Relaxed structures from a DFT study of the gas-phase ligand exchange NbBr5 + Al(CH3)2Cl → NbBr4Cl + Al(CH3)2Br

They can include metastable forms and fragments. Learned potentials proposed many of the starting structures.

The products' complex (1 Al, 5 Br, 2 C, 1 Cl, 6 H and 1 Nb atoms, singlet), relaxed in ωB97X-D3(BJ):
16
pbc="F F F"
Nb 2.301 -1.189 -0.606
Br 3.144 -3.329 0.051
Br 4.108 -0.413 -1.968
Br 1.024 1.128 -1.127
Br 0.078 -1.701 0.83
Br 3.033 -0.034 1.415
Al -0.899 0.459 0.227
C -2.355 0.095 -1.002
H -2.029 -0.574 -1.815
H -2.734 1.023 -1.464
H -3.203 -0.389 -0.49
C -0.881 1.555 1.826
H -1.607 1.191 2.573
H 0.115 1.55 2.298
H -1.139 2.604 1.6
Cl 1.045 -1.976 -2.349

An intermediate (1 Al, 5 Br, 2 C, 1 Cl, 6 H and 1 Nb atoms, singlet), relaxed in ωB97X-D3(BJ):
16
pbc="F F F"
Nb 0.562 -1.744 1.865
Br 1.333 0.262 3.022
Br -0.329 -3.289 0.2
Br -0.867 -2.48 3.635
Br 2.522 -3.027 2.325
Br 1.811 -0.645 -0.253
Al -0.208 0.664 -0.713
C -1.012 -0.064 -2.32
H -2.022 0.35 -2.487
H -1.108 -1.16 -2.257
H -0.41 0.168 -3.215
C 0.203 2.51 -0.284
H -0.708 3.134 -0.276
H 0.896 2.95 -1.021
H 0.673 2.594 0.709
Cl -1.337 -0.222 1.069

The reactants' complex (1 Al, 5 Br, 2 C, 1 Cl, 6 H and 1 Nb atoms, singlet), relaxed in ωB97X-D3(BJ):
16
pbc="F F F"
Nb 1.318 -2.112 1.554
Br 1.571 0.294 0.719
Br 1.298 -4.402 2.346
Br -0.73 -1.541 2.565
Br 3.373 -1.697 2.723
Br 1.253 -2.812 -0.725
Al -0.725 1.202 -0.249
C -1.471 -0.367 -1.136
H -2.452 -0.098 -1.567
H -1.647 -1.218 -0.46
H -0.837 -0.715 -1.968
C 0.061 2.706 -1.205
H -0.727 3.321 -1.674
H 0.74 2.375 -2.009
H 0.629 3.367 -0.531
Cl -1.655 1.696 1.619
